Relaxed structures from a DFT study of these cases:
- a 2-atom Au cluster on monolayer WSe2
- a single Au adatom on monolayer WSe2
- a 3-atom Au cluster on monolayer WSe2
- a 4-atom Au cluster on monolayer WSe2
- a 5-atom Au cluster on monolayer WSe2
- a 6-atom Au cluster on monolayer WSe2

They can include metastable forms and reference structures, such as a clean host or a free molecule. Learned potentials proposed many of the starting structures, and made any amorphous part.

A slab (Au4Se32W16), relaxed in r2SCAN+rVV10:
52
Lattice="13.1976 0 0 6.5988 11.4295 0 0 0 21.8" pbc="T T F"
Se 1.66 0.955 1.999
Se 4.949 0.953 2.002
Se 8.242 0.953 1.988
Se 11.548 0.953 2.024
Se 3.299 3.809 2.008
Se 6.595 3.809 2
Se 9.896 3.816 1.99
Se 13.205 3.817 1.999
Se 4.947 6.665 2
Se 8.248 6.667 2
Se 11.547 6.662 1.999
Se 14.848 6.666 2.002
Se 6.603 9.52 1.989
Se 9.894 9.527 1.999
Se 13.196 9.524 2.013
Se 16.494 9.518 1.988
W 3.303 0.001 3.67
W 6.602 0.012 3.668
W 4.949 2.854 3.669
W 8.254 2.856 3.656
W 11.548 2.891 3.662
W 14.845 2.856 3.671
W 6.599 5.715 3.663
W 9.896 5.711 3.664
W 13.2 5.717 3.67
W 16.494 5.717 3.669
W 4.951 8.577 3.656
W 8.244 8.572 3.664
W 11.531 8.563 3.66
W 14.859 8.568 3.668
W 6.628 11.412 3.661
W 16.467 11.412 3.661
Se 1.655 0.95 5.338
Se 4.953 0.952 5.34
Se 8.247 0.958 5.337
Se 11.551 0.954 5.268
Se 3.301 3.811 5.334
Se 6.604 3.809 5.328
Se 9.892 3.812 5.335
Se 13.198 3.816 5.338
Se 4.95 6.672 5.328
Se 8.246 6.666 5.329
Se 11.543 6.665 5.333
Se 14.849 6.671 5.34
Se 6.598 9.519 5.334
Se 9.893 9.522 5.333
Se 13.195 9.523 5.317
Se 16.501 9.52 5.337
Au 11.352 0.822 7.648
Au 14.153 10.07 7.601
Au 15.945 11.087 9.044
Au 11.402 0.818 10.204

A slab (Au4Se32W16), relaxed in PBEsol:
52
Lattice="13.0828 0 0 6.5414 11.33 0 0 0 21.6103" pbc="T T F"
Se 1.639 0.943 1.949
Se 8.175 0.94 1.948
Se 11.447 0.944 1.948
Se 9.815 3.783 1.95
Se 13.084 3.78 1.949
Se 6.548 9.44 1.95
Se 16.349 9.442 1.948
Se 4.906 0.95 1.961
Se 3.271 3.777 1.952
Se 6.538 3.789 1.995
Se 4.915 6.6 1.995
Se 8.166 6.603 1.969
Se 11.445 6.609 1.96
Se 14.723 6.606 1.961
Se 9.811 9.44 1.96
Se 13.082 9.441 1.961
W 0.001 0.001 3.621
W 3.27 0.001 3.629
W 6.543 0.002 3.632
W 4.883 2.829 3.643
W 8.201 2.817 3.625
W 11.449 2.833 3.621
W 14.716 2.831 3.62
W 16.339 5.646 3.643
W 9.81 5.665 3.633
W 13.083 5.664 3.63
W 8.176 8.496 3.633
W 11.446 8.497 3.633
W 14.721 8.498 3.632
W 17.988 8.526 3.624
W 16.351 11.329 3.623
W 6.559 5.675 3.68
Se 1.63 0.945 5.298
Se 4.902 0.939 5.311
Se 8.184 0.937 5.304
Se 11.449 0.945 5.293
Se 6.564 3.73 5.303
Se 3.247 3.763 5.319
Se 9.823 3.77 5.305
Se 13.081 3.772 5.298
Se 8.203 6.624 5.33
Se 11.45 6.608 5.305
Se 14.711 6.608 5.311
Se 4.877 6.652 5.302
Se 9.812 9.445 5.305
Se 13.083 9.442 5.304
Se 6.541 9.454 5.306
Se 16.351 9.452 5.304
Au 6.379 4.043 7.81
Au 5.052 6.331 7.807
Au 3.758 4.053 8.277
Au 7.671 6.321 8.274

A slab (Au4Se32W16), relaxed in rev-vdW-DF2:
52
Lattice="13.2181 0 0 6.609 11.4472 0 0 0 21.8338" pbc="T T F"
Se 8.26 0.949 1.981
Se 1.655 0.952 1.982
Se 4.957 0.956 1.99
Se 11.566 0.954 1.983
Se 3.304 3.815 1.978
Se 6.608 3.823 2.017
Se 9.917 3.82 1.981
Se 13.218 3.819 1.982
Se 4.963 6.672 2.017
Se 8.255 6.673 1.992
Se 11.565 6.678 1.99
Se 14.872 6.676 1.99
Se 6.615 9.54 1.981
Se 9.914 9.538 1.99
Se 13.217 9.539 1.993
Se 16.518 9.541 1.981
W 0.002 0 3.663
W 3.304 0 3.669
W 6.611 0.003 3.672
W 8.284 2.847 3.663
W 1.651 2.861 3.659
W 4.935 2.858 3.675
W 11.567 2.863 3.663
W 6.626 5.733 3.704
W 9.912 5.724 3.67
W 13.218 5.723 3.669
W 16.509 5.706 3.675
W 8.261 8.583 3.67
W 11.564 8.585 3.672
W 14.873 8.585 3.672
W 18.174 8.612 3.663
W 16.52 11.446 3.665
Se 1.648 0.956 5.346
Se 11.568 0.955 5.343
Se 6.627 3.778 5.343
Se 13.218 3.811 5.346
Se 4.934 6.712 5.343
Se 8.267 0.949 5.353
Se 4.952 0.952 5.357
Se 3.286 3.805 5.357
Se 9.921 3.811 5.352
Se 8.281 6.689 5.366
Se 11.567 6.675 5.353
Se 14.866 6.675 5.357
Se 6.609 9.548 5.352
Se 9.912 9.541 5.353
Se 13.218 9.539 5.352
Se 16.521 9.547 5.353
Au 6.459 4.079 7.917
Au 5.121 6.411 7.911
Au 3.832 4.122 8.516
Au 7.743 6.366 8.525

A slab (Au4Se32W16), relaxed in PBEsol:
52
Lattice="13.0828 0 0 6.5414 11.33 0 0 0 21.6103" pbc="T T F"
Se 8.171 0.944 1.95
Se 16.351 9.437 1.949
Se 1.645 0.947 1.959
Se 4.906 0.944 1.96
Se 11.447 0.944 1.989
Se 3.269 3.776 1.965
Se 6.539 3.775 1.958
Se 9.811 3.782 1.951
Se 13.089 3.783 1.959
Se 4.904 6.607 1.958
Se 8.177 6.609 1.958
Se 11.447 6.605 1.959
Se 14.718 6.609 1.961
Se 6.546 9.438 1.95
Se 9.808 9.443 1.959
Se 13.083 9.442 1.975
W 3.274 0.001 3.637
W 6.544 0.013 3.636
W 4.906 2.829 3.634
W 8.182 2.831 3.624
W 14.716 2.831 3.638
W 11.447 2.865 3.633
W 6.541 5.665 3.629
W 9.81 5.662 3.632
W 13.085 5.668 3.637
W 16.351 5.667 3.634
W 8.173 8.497 3.632
W 11.432 8.489 3.63
W 14.731 8.493 3.636
W 17.99 8.503 3.624
W 6.57 11.313 3.632
W 16.323 11.312 3.634
Se 1.642 0.942 5.314
Se 4.909 0.946 5.314
Se 8.174 0.948 5.317
Se 11.451 0.946 5.25
Se 3.273 3.778 5.308
Se 6.545 3.776 5.302
Se 9.805 3.779 5.311
Se 13.085 3.783 5.314
Se 4.907 6.613 5.302
Se 8.174 6.608 5.304
Se 11.442 6.606 5.309
Se 14.721 6.612 5.314
Se 6.54 9.434 5.31
Se 9.806 9.439 5.309
Se 13.084 9.443 5.294
Se 16.355 9.437 5.317
Au 14.066 10.003 7.536
Au 11.25 0.813 7.62
Au 15.818 10.997 9.041
Au 11.329 0.828 10.176

A slab (Au4Se32W16), relaxed in rev-vdW-DF2:
52
Lattice="13.2181 0 0 6.609 11.4472 0 0 0 21.8338" pbc="T T F"
Se 1.662 0.957 1.988
Se 4.957 0.954 1.991
Se 8.255 0.954 1.978
Se 11.566 0.954 2.016
Se 3.304 3.815 1.997
Se 6.606 3.815 1.99
Se 9.912 3.822 1.98
Se 13.225 3.823 1.988
Se 4.955 6.675 1.989
Se 8.261 6.677 1.989
Se 11.565 6.673 1.988
Se 14.87 6.677 1.991
Se 6.613 9.535 1.979
Se 9.909 9.541 1.988
Se 13.217 9.539 2.002
Se 16.52 9.534 1.977
W 3.308 0.001 3.675
W 6.612 0.013 3.674
W 4.957 2.859 3.674
W 8.267 2.861 3.662
W 11.565 2.897 3.669
W 14.868 2.86 3.677
W 6.609 5.723 3.669
W 9.911 5.72 3.671
W 13.22 5.726 3.675
W 16.52 5.725 3.674
W 4.958 8.591 3.662
W 8.257 8.585 3.67
W 11.55 8.576 3.666
W 14.883 8.582 3.674
W 6.639 11.429 3.668
W 16.491 11.429 3.668
Se 11.569 0.955 5.29
Se 4.958 6.683 5.35
Se 13.217 9.539 5.339
Se 1.659 0.952 5.36
Se 4.96 0.954 5.361
Se 8.258 0.959 5.359
Se 3.306 3.816 5.356
Se 6.614 3.814 5.35
Se 9.907 3.818 5.357
Se 13.22 3.823 5.36
Se 8.259 6.676 5.351
Se 11.561 6.675 5.355
Se 14.872 6.681 5.361
Se 6.608 9.533 5.357
Se 9.909 9.537 5.355
Se 16.526 9.534 5.359
Au 11.385 0.834 7.702
Au 14.18 10.089 7.661
Au 15.981 11.112 9.135
Au 11.458 0.844 10.282

A slab (Au5Se32W16, net moment 1 μB), relaxed in r2SCAN+rVV10:
53
Lattice="13.1976 0 0 6.5988 11.4295 0 0 0 21.8" pbc="T T F"
Se 8.252 0.949 2.006
Se 1.657 0.954 2.016
Se 4.954 0.953 2.004
Se 11.541 0.952 2.01
Se 3.299 3.811 2.007
Se 6.597 3.806 2.003
Se 9.893 3.82 1.993
Se 13.208 3.818 1.998
Se 4.948 6.659 1.994
Se 8.248 6.667 1.995
Se 11.55 6.667 2.001
Se 14.846 6.656 1.996
Se 6.604 9.527 1.995
Se 9.902 9.525 1.995
Se 13.189 9.526 1.996
Se 16.493 9.531 2.005
W 11.545 2.881 3.649
W 9.89 0 3.679
W 4.948 2.856 3.67
W 8.25 2.859 3.664
W 14.849 2.865 3.673
W 6.599 5.714 3.661
W 9.894 5.719 3.664
W 13.198 5.717 3.669
W 16.497 5.718 3.67
W 4.951 8.564 3.651
W 8.255 8.57 3.659
W 11.545 8.572 3.664
W 14.831 8.559 3.653
W 6.601 11.424 3.67
W 9.91 11.419 3.667
W 13.198 11.425 3.668
Se 1.67 0.939 5.333
Se 4.955 0.951 5.335
Se 8.24 0.959 5.34
Se 11.54 0.98 5.301
Se 3.305 3.815 5.337
Se 6.601 3.812 5.33
Se 9.896 3.818 5.328
Se 13.194 3.816 5.333
Se 4.956 6.669 5.328
Se 8.245 6.67 5.33
Se 11.543 6.67 5.33
Se 14.847 6.67 5.334
Se 6.602 9.507 5.322
Se 9.896 9.519 5.337
Se 13.196 9.518 5.33
Se 16.492 9.499 5.314
Au 11.832 0.256 7.67
Au 17.145 9.272 7.727
Au 7.934 11.367 7.758
Au 6.384 9.792 9.121
Au 4.699 7.936 9.821

A slab (Au5Se32W16, net moment 1 μB), relaxed in r2SCAN+rVV10:
53
Lattice="13.1976 0 0 6.5988 11.4295 0 0 0 21.8" pbc="T T F"
Se 1.653 0.95 1.968
Se 4.97 0.968 1.989
Se 8.254 0.953 2.01
Se 11.537 0.957 1.993
Se 3.308 3.818 2.013
Se 6.593 3.811 2.024
Se 9.887 3.812 2.003
Se 13.194 3.817 1.987
Se 4.941 6.666 2.023
Se 8.24 6.657 2.006
Se 11.545 6.663 1.994
Se 14.857 6.671 2.007
Se 6.588 9.511 2.01
Se 9.905 9.505 1.972
Se 13.205 9.525 2.001
Se 16.496 9.526 2.013
W 13.193 0.01 3.639
W 14.845 2.857 3.645
W 9.919 11.412 3.619
W 6.6 0 3.666
W 9.9 0.001 3.673
W 4.941 2.852 3.685
W 8.248 2.856 3.678
W 11.548 2.862 3.654
W 6.594 5.717 3.686
W 9.896 5.716 3.667
W 13.197 5.722 3.657
W 16.488 5.714 3.686
W 8.264 8.568 3.656
W 11.547 8.569 3.656
W 14.845 8.573 3.673
W 18.129 8.569 3.684
Se 1.681 0.93 5.261
Se 4.939 0.934 5.327
Se 8.247 0.95 5.338
Se 11.581 0.981 5.34
Se 6.598 3.807 5.346
Se 9.904 3.813 5.332
Se 13.196 3.813 5.315
Se 8.255 6.675 5.336
Se 11.549 6.669 5.327
Se 14.833 6.671 5.34
Se 6.612 9.543 5.309
Se 9.906 9.53 5.318
Se 13.19 9.524 5.327
Se 16.486 9.53 5.346
Se 3.268 3.792 5.356
Se 4.943 6.665 5.352
Au 13.024 1.379 7.531
Au 2.262 2.803 7.73
Au 7.163 10.078 7.677
Au 1.832 0.664 9.112
Au 8.361 9.638 9.947

A slab (Au5Se32W16, net moment 1 μB), relaxed in r2SCAN+rVV10:
53
Lattice="13.1976 0 0 6.5988 11.4295 0 0 0 21.8" pbc="T T F"
Se 1.647 0.951 1.996
Se 4.944 0.954 1.998
Se 8.247 0.952 2.01
Se 11.543 0.955 2.006
Se 3.306 3.808 2
Se 6.605 3.806 2.007
Se 9.897 3.811 2.01
Se 13.2 3.808 2
Se 4.954 6.662 2
Se 8.245 6.671 1.998
Se 11.548 6.671 1.99
Se 14.85 6.666 1.99
Se 6.598 9.528 1.996
Se 9.894 9.527 1.997
Se 13.194 9.523 1.99
Se 16.499 9.523 2
W 3.294 0.001 3.663
W 1.659 2.852 3.661
W 4.951 2.855 3.67
W 8.249 2.857 3.677
W 11.552 2.862 3.673
W 3.3 5.714 3.664
W 6.602 5.714 3.67
W 9.9 5.732 3.66
W 13.2 5.724 3.655
W 4.958 8.567 3.661
W 8.245 8.576 3.663
W 11.546 8.573 3.659
W 14.84 8.566 3.655
W 6.601 11.428 3.666
W 13.183 11.42 3.66
W 16.495 11.423 3.673
Se 4.942 0.948 5.332
Se 8.23 0.942 5.329
Se 11.554 0.949 5.329
Se 1.647 0.954 5.338
Se 3.301 3.809 5.332
Se 6.597 3.811 5.34
Se 9.898 3.832 5.328
Se 13.22 3.814 5.322
Se 4.95 6.666 5.332
Se 8.249 6.676 5.332
Se 11.551 6.675 5.329
Se 14.846 6.668 5.328
Se 6.596 9.526 5.338
Se 9.897 9.526 5.328
Se 13.192 9.518 5.329
Se 16.505 9.503 5.322
Au 9.032 0.853 7.799
Au 13.025 2.886 7.838
Au 10.371 3.183 7.798
Au 17.222 10.139 7.841
Au 11.566 0.947 8.815

A slab (Au5Se32W16, net moment 1 μB), relaxed in r2SCAN+rVV10:
53
Lattice="13.1976 0 0 6.5988 11.4295 0 0 0 21.8" pbc="T T F"
Se 4.945 0.95 1.985
Se 11.548 0.948 2.003
Se 1.647 0.952 2.005
Se 8.258 0.956 1.99
Se 3.299 3.806 1.993
Se 6.607 3.816 1.991
Se 9.9 3.811 1.998
Se 13.198 3.804 2.012
Se 4.948 6.669 1.999
Se 8.244 6.669 2.004
Se 11.543 6.669 2.011
Se 14.842 6.664 1.998
Se 6.598 9.524 2.01
Se 9.896 9.523 2.004
Se 13.194 9.527 1.989
Se 16.499 9.522 1.998
W 6.601 0.011 3.646
W 4.962 2.853 3.647
W 3.302 0.001 3.665
W 13.196 0 3.673
W 11.537 2.848 3.667
W 1.66 2.853 3.668
W 8.25 2.858 3.66
W 3.304 5.709 3.66
W 6.593 5.715 3.667
W 9.885 5.71 3.667
W 13.194 5.713 3.673
W 8.248 8.571 3.673
W 11.551 8.583 3.666
W 14.844 8.581 3.657
W 18.143 8.57 3.671
W 16.495 11.425 3.665
Se 1.655 0.95 5.336
Se 11.541 0.945 5.337
Se 4.956 0.956 5.322
Se 8.245 0.954 5.325
Se 3.333 3.807 5.323
Se 6.6 3.805 5.327
Se 9.891 3.805 5.335
Se 13.197 3.798 5.329
Se 4.941 6.662 5.339
Se 8.239 6.665 5.337
Se 11.538 6.674 5.329
Se 14.858 6.676 5.317
Se 6.596 9.523 5.337
Se 9.9 9.529 5.336
Se 16.487 9.521 5.338
Se 13.212 9.553 5.323
Au 13.803 4.528 7.747
Au 12.462 6.869 7.755
Au 3.248 4.783 7.891
Au 13.996 9.022 7.958
Au 14.985 6.75 8.795

A slab (Au5Se32W16, net moment 1 μB), relaxed in r2SCAN+rVV10:
53
Lattice="13.1976 0 0 6.5988 11.4295 0 0 0 21.8" pbc="T T F"
Se 1.645 0.953 1.998
Se 4.95 0.952 1.996
Se 8.254 0.953 1.996
Se 11.55 0.954 2.004
Se 3.296 3.813 1.997
Se 6.603 3.814 2
Se 9.902 3.809 2.005
Se 13.2 3.809 2.007
Se 4.943 6.672 1.997
Se 8.25 6.666 1.99
Se 11.55 6.665 2.005
Se 14.847 6.665 2.004
Se 6.591 9.527 1.997
Se 9.896 9.519 2
Se 13.2 9.519 1.996
Se 16.494 9.526 1.999
W 9.901 -0.001 3.666
W 1.653 2.856 3.669
W 4.946 2.869 3.659
W 8.253 2.853 3.667
W 11.551 2.856 3.672
W 3.301 5.715 3.667
W 6.6 5.731 3.656
W 9.895 5.717 3.668
W 13.201 5.713 3.671
W 8.235 8.564 3.656
W 11.554 8.57 3.667
W 14.85 8.572 3.666
W 18.141 8.575 3.664
W 6.599 11.428 3.668
W 9.887 11.427 3.658
W 13.209 11.423 3.658
Se 1.649 0.949 5.342
Se 8.252 0.949 5.337
Se 11.549 0.95 5.335
Se 4.947 0.953 5.28
Se 3.301 3.812 5.342
Se 6.602 3.825 5.314
Se 9.9 3.81 5.336
Se 13.202 3.808 5.337
Se 4.948 6.672 5.332
Se 8.246 6.669 5.335
Se 11.549 6.665 5.336
Se 14.851 6.668 5.335
Se 6.593 9.522 5.332
Se 9.886 9.514 5.314
Se 13.202 9.523 5.338
Se 16.496 9.525 5.334
Au 4.897 0.983 7.771
Au 6.236 3.301 7.801
Au 10.152 10.097 7.801
Au 5.584 2.14 10.076
Au 10.825 11.246 10.077

A slab (Au5Se32W16, net moment 1 μB), relaxed in r2SCAN+rVV10:
53
Lattice="13.1976 0 0 6.5988 11.4295 0 0 0 21.8" pbc="T T F"
Se 8.252 0.949 2.006
Se 1.654 0.953 2.012
Se 4.954 0.952 2.004
Se 11.543 0.953 2.006
Se 3.3 3.81 2.005
Se 6.598 3.805 2.003
Se 9.892 3.817 1.993
Se 13.205 3.814 1.996
Se 4.948 6.66 1.991
Se 8.247 6.668 1.993
Se 11.548 6.667 1.998
Se 14.846 6.661 1.994
Se 6.601 9.529 1.992
Se 9.901 9.526 1.992
Se 13.19 9.526 1.997
Se 16.49 9.528 2.003
W 9.895 0 3.677
W 4.949 2.856 3.671
W 8.252 2.858 3.667
W 11.546 2.88 3.652
W 14.85 2.866 3.671
W 3.301 5.718 3.667
W 6.599 5.715 3.661
W 9.895 5.719 3.662
W 13.199 5.716 3.666
W 4.951 8.564 3.65
W 8.255 8.574 3.657
W 11.544 8.573 3.663
W 14.832 8.56 3.656
W 6.6 11.426 3.671
W 9.91 11.42 3.667
W 13.2 11.426 3.671
Se 1.669 0.941 5.333
Se 4.952 0.95 5.338
Se 8.244 0.955 5.343
Se 11.539 0.977 5.311
Se 3.303 3.816 5.337
Se 6.601 3.813 5.332
Se 9.897 3.82 5.331
Se 13.195 3.816 5.334
Se 4.954 6.67 5.329
Se 8.246 6.672 5.329
Se 11.544 6.669 5.329
Se 14.845 6.666 5.334
Se 6.601 9.508 5.322
Se 9.894 9.52 5.338
Se 13.192 9.518 5.333
Se 16.493 9.498 5.317
Au 11.836 0.209 7.696
Au 17.208 9.204 7.719
Au 7.941 11.354 7.748
Au 6.44 9.705 9.073
Au 4.858 7.728 9.682

A slab (Au5Se32W16, net moment 1 μB), relaxed in PBEsol:
53
Lattice="13.0828 0 0 6.5414 11.33 0 0 0 21.6103" pbc="T T F"
Se 1.629 0.941 1.954
Se 4.901 0.944 1.956
Se 8.176 0.945 1.972
Se 11.441 0.948 1.97
Se 3.278 3.775 1.956
Se 6.55 3.772 1.966
Se 9.811 3.777 1.972
Se 13.084 3.775 1.963
Se 4.911 6.603 1.956
Se 8.174 6.614 1.956
Se 11.449 6.611 1.951
Se 14.719 6.609 1.953
Se 6.541 9.448 1.954
Se 9.808 9.444 1.954
Se 13.082 9.439 1.951
Se 16.356 9.442 1.964
W 0.001 0 3.637
W 3.264 0 3.629
W 1.647 2.825 3.626
W 4.908 2.83 3.634
W 8.177 2.832 3.648
W 11.45 2.837 3.645
W 3.272 5.665 3.63
W 6.544 5.664 3.634
W 9.814 5.683 3.628
W 13.084 5.674 3.627
W 4.918 8.491 3.627
W 8.173 8.503 3.629
W 11.444 8.499 3.626
W 14.712 8.492 3.627
W 13.068 11.32 3.628
W 16.351 11.326 3.645
Se 1.633 0.946 5.315
Se 4.896 0.94 5.305
Se 8.154 0.932 5.308
Se 11.452 0.942 5.316
Se 3.274 3.776 5.305
Se 6.536 3.78 5.314
Se 9.811 3.802 5.308
Se 13.111 3.774 5.296
Se 4.908 6.607 5.305
Se 8.175 6.62 5.305
Se 11.45 6.62 5.305
Se 14.719 6.608 5.304
Se 6.538 9.443 5.315
Se 9.81 9.443 5.302
Se 13.074 9.434 5.305
Se 16.37 9.419 5.296
Au 8.916 0.861 7.75
Au 12.896 2.814 7.703
Au 10.255 3.179 7.749
Au 17.095 10.086 7.702
Au 11.421 0.961 8.8

A slab (Au5Se32W16, net moment 1 μB), relaxed in rev-vdW-DF2:
53
Lattice="13.2181 0 0 6.609 11.4472 0 0 0 21.8338" pbc="T T F"
Se 1.647 0.953 1.986
Se 4.952 0.955 1.986
Se 8.263 0.955 2.001
Se 11.561 0.957 2.001
Se 3.311 3.814 1.988
Se 6.617 3.811 1.997
Se 9.914 3.814 2.001
Se 13.219 3.813 1.989
Se 4.962 6.672 1.988
Se 8.258 6.681 1.986
Se 11.566 6.681 1.978
Se 14.873 6.676 1.978
Se 6.608 9.544 1.986
Se 9.91 9.541 1.983
Se 13.215 9.538 1.977
Se 16.526 9.541 1.989
W 3.3 0 3.666
W 1.66 2.857 3.667
W 4.959 2.859 3.674
W 8.263 2.861 3.686
W 11.57 2.867 3.683
W 3.305 5.723 3.668
W 6.613 5.723 3.674
W 9.915 5.74 3.664
W 13.219 5.732 3.658
W 4.964 8.581 3.666
W 8.259 8.589 3.666
W 11.563 8.587 3.662
W 14.864 8.58 3.658
W 6.611 11.446 3.675
W 13.205 11.438 3.664
W 16.52 11.441 3.683
Se 13.241 3.822 5.347
Se 11.569 6.686 5.348
Se 14.869 6.678 5.347
Se 9.911 9.541 5.348
Se 13.212 9.533 5.348
Se 16.528 9.516 5.347
Se 4.95 0.948 5.353
Se 8.242 0.942 5.356
Se 1.652 0.956 5.36
Se 11.571 0.951 5.359
Se 3.306 3.816 5.353
Se 6.606 3.817 5.362
Se 9.914 3.838 5.357
Se 4.957 6.676 5.353
Se 8.262 6.686 5.353
Se 6.607 9.539 5.359
Au 9.034 0.849 7.889
Au 13.069 2.909 7.93
Au 10.387 3.195 7.89
Au 17.233 10.118 7.93
Au 11.612 0.925 8.875

A slab (Au5Se32W16, net moment 1 μB), relaxed in PBEsol:
53
Lattice="13.0828 0 0 6.5414 11.33 0 0 0 21.6103" pbc="T T F"
Se 1.634 0.944 1.958
Se 4.906 0.944 1.963
Se 8.18 0.945 1.959
Se 11.449 0.945 1.961
Se 3.27 3.778 1.958
Se 6.545 3.78 1.962
Se 9.814 3.775 1.965
Se 13.085 3.775 1.962
Se 4.902 6.613 1.955
Se 8.177 6.609 1.951
Se 11.45 6.609 1.965
Se 14.718 6.607 1.961
Se 6.536 9.443 1.955
Se 9.811 9.437 1.962
Se 13.084 9.438 1.959
Se 16.35 9.444 1.955
W 1.637 2.832 3.635
W 4.904 2.844 3.632
W 8.18 2.829 3.638
W 11.452 2.831 3.636
W 3.272 5.666 3.633
W 6.541 5.679 3.626
W 9.809 5.667 3.635
W 13.086 5.662 3.636
W 8.165 8.491 3.626
W 11.452 8.496 3.637
W 14.722 8.496 3.632
W 17.982 8.501 3.628
W 6.541 11.329 3.633
W 9.801 11.326 3.632
W 13.094 11.324 3.631
W 16.357 11.328 3.632
Se 1.631 0.943 5.317
Se 4.904 0.946 5.266
Se 8.184 0.94 5.314
Se 11.449 0.941 5.308
Se 3.27 3.781 5.317
Se 6.545 3.794 5.298
Se 9.817 3.777 5.31
Se 13.086 3.775 5.311
Se 4.903 6.617 5.305
Se 8.175 6.61 5.309
Se 11.449 6.605 5.31
Se 14.721 6.609 5.309
Se 6.533 9.44 5.305
Se 9.799 9.43 5.298
Se 13.089 9.437 5.314
Se 16.353 9.442 5.308
Au 4.766 1.027 7.742
Au 6.1 3.333 7.756
Au 9.967 10.054 7.754
Au 5.349 2.24 10.031
Au 10.532 11.255 10.03

A slab (Au5Se32W16, net moment 0.8 μB), relaxed in rev-vdW-DF2:
53
Lattice="13.2181 0 0 6.609 11.4472 0 0 0 21.8338" pbc="T T F"
Se 1.649 0.955 1.988
Se 4.958 0.953 1.988
Se 8.267 0.954 1.986
Se 11.568 0.955 1.992
Se 3.302 3.818 1.988
Se 6.612 3.819 1.988
Se 9.917 3.814 1.995
Se 13.22 3.815 1.995
Se 4.951 6.682 1.986
Se 8.263 6.677 1.979
Se 11.569 6.675 1.995
Se 14.87 6.675 1.992
Se 6.602 9.542 1.986
Se 9.912 9.535 1.988
Se 13.221 9.534 1.986
Se 16.52 9.541 1.987
W 0 0 3.673
W 1.654 2.861 3.674
W 4.954 2.873 3.666
W 8.265 2.858 3.673
W 11.57 2.86 3.677
W 3.305 5.724 3.673
W 6.609 5.737 3.662
W 9.91 5.726 3.673
W 13.221 5.721 3.677
W 8.249 8.578 3.662
W 11.571 8.584 3.673
W 14.874 8.584 3.672
W 18.169 8.589 3.669
W 9.902 11.444 3.666
W 13.23 11.44 3.666
W 16.526 11.445 3.672
Se 4.955 0.955 5.308
Se 6.611 3.831 5.337
Se 9.901 9.53 5.338
Se 1.65 0.952 5.364
Se 8.266 0.95 5.359
Se 11.567 0.951 5.357
Se 3.305 3.819 5.364
Se 9.916 3.816 5.357
Se 13.222 3.814 5.359
Se 4.956 6.683 5.352
Se 8.258 6.679 5.356
Se 11.567 6.676 5.357
Se 14.874 6.678 5.357
Se 6.603 9.537 5.352
Se 13.224 9.537 5.359
Se 16.522 9.539 5.356
Au 4.859 1.011 7.835
Au 6.22 3.349 7.865
Au 10.116 10.116 7.865
Au 5.518 2.199 10.163
Au 10.754 11.302 10.164

A slab (Au6Se32W16), relaxed in r2SCAN+rVV10:
54
Lattice="13.1976 0 0 6.5988 11.4295 0 0 0 21.8" pbc="T T F"
Se 8.249 0.95 1.994
Se 1.649 0.957 1.99
Se 4.948 0.952 2.001
Se 11.549 0.952 2.001
Se 3.297 3.814 2.004
Se 6.597 3.811 1.994
Se 9.9 3.811 1.993
Se 13.2 3.814 2.005
Se 4.944 6.667 2.004
Se 8.248 6.669 2.001
Se 11.553 6.667 2.004
Se 14.847 6.667 2.011
Se 6.595 9.522 1.991
Se 9.902 9.522 1.991
Se 13.2 9.52 2.004
Se 16.495 9.52 2.004
W 1.65 2.855 3.669
W 4.948 2.861 3.663
W 8.249 2.857 3.661
W 11.548 2.861 3.663
W 3.299 5.715 3.675
W 6.596 5.714 3.663
W 9.901 5.714 3.663
W 13.198 5.715 3.675
W 4.951 8.573 3.669
W 8.248 8.585 3.654
W 11.546 8.573 3.669
W 14.847 8.572 3.675
W 6.61 11.423 3.654
W 9.886 11.422 3.654
W 13.2 11.427 3.663
W 16.495 11.427 3.663
Se 1.649 0.949 5.33
Se 4.941 0.948 5.317
Se 11.556 0.948 5.318
Se 8.249 0.951 5.322
Se 3.301 3.807 5.339
Se 6.598 3.811 5.322
Se 9.899 3.811 5.323
Se 13.196 3.807 5.338
Se 4.952 6.667 5.339
Se 8.249 6.676 5.318
Se 11.544 6.667 5.338
Se 14.847 6.667 5.34
Se 6.601 9.526 5.33
Se 9.895 9.526 5.33
Se 13.196 9.527 5.339
Se 16.498 9.528 5.339
Au 5.762 1.426 7.742
Au 10.722 1.423 7.747
Au 8.242 5.719 7.747
Au 8.241 1.285 8.636
Au 6.882 3.64 8.64
Au 9.6 3.639 8.635

A slab (Au6Se32W16), relaxed in r2SCAN+rVV10:
54
Lattice="13.1976 0 0 6.5988 11.4295 0 0 0 21.8" pbc="T T F"
Se 1.647 0.953 2.004
Se 4.95 0.952 1.998
Se 8.249 0.952 2.008
Se 11.547 0.951 2
Se 3.3 3.814 1.997
Se 6.599 3.814 1.999
Se 9.897 3.808 1.997
Se 13.198 3.808 1.995
Se 4.95 6.669 2.001
Se 8.245 6.668 2
Se 11.548 6.662 2
Se 14.851 6.668 1.998
Se 6.597 9.523 2.002
Se 9.898 9.525 1.996
Se 13.198 9.526 1.996
Se 16.5 9.524 2.002
W 4.949 2.86 3.661
W 8.248 2.866 3.665
W 11.548 2.857 3.666
W 14.847 2.867 3.661
W 3.303 5.718 3.665
W 6.596 5.718 3.667
W 9.89 5.708 3.661
W 13.206 5.708 3.66
W 4.95 8.569 3.669
W 8.25 8.573 3.665
W 11.548 8.571 3.659
W 14.847 8.572 3.663
W 9.9 11.428 3.664
W 13.194 11.427 3.667
W 16.505 11.425 3.667
W 19.789 11.426 3.666
Se 1.643 0.956 5.321
Se 4.947 0.959 5.327
Se 8.254 0.955 5.325
Se 11.549 0.954 5.336
Se 3.302 3.813 5.332
Se 6.595 3.812 5.333
Se 9.899 3.81 5.334
Se 13.198 3.81 5.332
Se 4.949 6.667 5.335
Se 8.248 6.668 5.334
Se 11.547 6.657 5.315
Se 14.849 6.668 5.332
Se 6.601 9.523 5.336
Se 9.9 9.521 5.328
Se 13.196 9.518 5.328
Se 16.495 9.521 5.336
Au 2.355 0.33 7.781
Au 7.472 0.343 7.772
Au 11.479 7.51 7.787
Au 4.914 0.504 8.409
Au 12.871 9.589 8.618
Au 10.146 9.596 8.68
